Relaxed structures: Mo(110) on TaN-ended Ta2N(11−21) (ε-Fe2N structure)

The metal film is strained to fit the substrate, and the learned potential PET-MAD placed it. DFT then relaxed the substrate's upper half and the film's two nearest planes, with the rest of the film rigid.

The substrate's slab alone (24 N and 48 Ta atoms), relaxed in r2SCAN+rVV10:
72
Lattice="7.2167 0 0 -2.8489 14.1494 0 0 0 28.2621" pbc="T T F"
N 6.233 2.823 5.509
N 2.696 5.732 5.5
N 4.808 9.898 5.509
N 1.272 12.807 5.5
N 2.428 1.993 6.25
N -0.888 6.657 6.272
Ta 1.23 6.898 6.319
N 1.003 9.068 6.25
N -2.313 13.731 6.272
Ta -0.195 13.973 6.319
Ta 4.594 2.221 6.433
Ta -0.627 4.531 6.443
Ta 3.169 9.295 6.433
Ta -2.051 11.605 6.443
Ta 0.334 1.699 6.528
Ta -1.09 8.774 6.528
Ta 2.252 4.109 6.603
Ta 4.216 6.408 6.634
Ta 0.828 11.184 6.603
Ta 2.791 13.482 6.634
N 4.171 0.513 7.636
N 2.747 7.588 7.636
Ta 4.566 4.19 8.512
Ta 3.141 11.264 8.512
Ta 2.63 1.798 8.577
Ta -0.744 6.535 8.567
Ta 1.205 8.873 8.577
Ta -2.169 13.609 8.567
N 2.437 3.913 8.749
N 1.012 10.988 8.749
Ta 5.608 1.317 8.951
Ta 0.323 3.675 8.95
Ta 2.253 6.033 8.95
Ta 4.183 8.392 8.951
Ta -1.102 10.75 8.95
Ta 0.828 13.107 8.95
N 2.186 0.202 9.929
N 6.064 4.921 9.909
N 0.762 7.277 9.929
N 4.639 11.996 9.909
Ta 0.672 1.397 10.906
Ta 2.636 3.751 10.883
Ta 4.545 6.093 10.89
Ta -0.752 8.472 10.906
Ta 1.211 10.826 10.883
Ta 3.121 13.168 10.89
N 5.786 1.165 11.14
N 4.362 8.239 11.14
Ta 5.628 3.311 11.245
Ta 4.204 10.386 11.245
Ta 3.678 0.937 11.301
Ta 0.317 5.658 11.281
Ta 2.253 8.011 11.301
Ta -1.107 12.733 11.281
N 2.136 2.181 12.268
N 0.711 9.256 12.268
Ta 6.002 1.037 13.228
Ta 0.628 3.438 13.153
Ta 2.575 5.771 13.171
Ta 4.577 8.111 13.228
Ta -0.796 10.513 13.153
Ta 1.151 12.846 13.171
Ta 1.605 0.533 13.449
Ta 3.693 3.016 13.411
Ta 5.526 5.312 13.439
Ta 0.181 7.608 13.449
Ta 2.268 10.09 13.411
Ta 4.101 12.387 13.439
N 5.766 3.152 13.602
N 0.449 5.518 13.586
N 4.342 10.226 13.602
N -0.975 12.593 13.586

The strained film alone (64 Mo atoms), relaxed in r2SCAN+rVV10:
64
Lattice="7.2167 0 0 -2.8489 14.1494 0 0 0 28.2621" pbc="T T F"
Mo 4.729 0.672 15.655
Mo 2.295 1.556 15.655
Mo -0.138 2.44 15.655
Mo 4.645 3.325 15.655
Mo 2.212 4.209 15.655
Mo -0.221 5.093 15.655
Mo 4.562 5.978 15.655
Mo 2.129 6.862 15.655
Mo -0.304 7.747 15.655
Mo 4.479 8.631 15.655
Mo 2.046 9.515 15.655
Mo -0.387 10.4 15.655
Mo 4.396 11.284 15.655
Mo 1.963 12.168 15.655
Mo -0.47 13.053 15.655
Mo 4.313 13.937 15.655
Mo 1.128 0.677 17.898
Mo 5.911 1.562 17.898
Mo 3.478 2.446 17.898
Mo 1.045 3.33 17.898
Mo 5.828 4.215 17.898
Mo 3.395 5.099 17.898
Mo 0.962 5.983 17.898
Mo 5.745 6.868 17.898
Mo 3.312 7.752 17.898
Mo 0.879 8.636 17.898
Mo -1.555 9.521 17.898
Mo 3.229 10.405 17.898
Mo 0.795 11.289 17.898
Mo -1.638 12.174 17.898
Mo 3.146 13.058 17.898
Mo 0.712 13.942 17.898
Mo 4.733 0.675 20.213
Mo 2.3 1.559 20.213
Mo -0.133 2.444 20.213
Mo 4.65 3.328 20.213
Mo 2.217 4.212 20.213
Mo -0.216 5.096 20.213
Mo 4.567 5.981 20.213
Mo 2.134 6.865 20.213
Mo -0.299 7.75 20.213
Mo 4.484 8.634 20.213
Mo 2.051 9.518 20.213
Mo -0.383 10.402 20.213
Mo 4.401 11.287 20.213
Mo 1.967 12.171 20.213
Mo -0.466 13.056 20.213
Mo 4.318 13.94 20.213
Mo 1.125 0.675 22.436
Mo 5.908 1.559 22.436
Mo 3.475 2.443 22.436
Mo 1.042 3.328 22.436
Mo 5.825 4.212 22.436
Mo 3.392 5.096 22.436
Mo 0.959 5.981 22.436
Mo 5.742 6.865 22.436
Mo 3.309 7.749 22.436
Mo 0.876 8.634 22.436
Mo -1.558 9.518 22.436
Mo 3.226 10.402 22.436
Mo 0.792 11.287 22.436
Mo -1.641 12.171 22.436
Mo 3.143 13.056 22.436
Mo 0.709 13.94 22.436
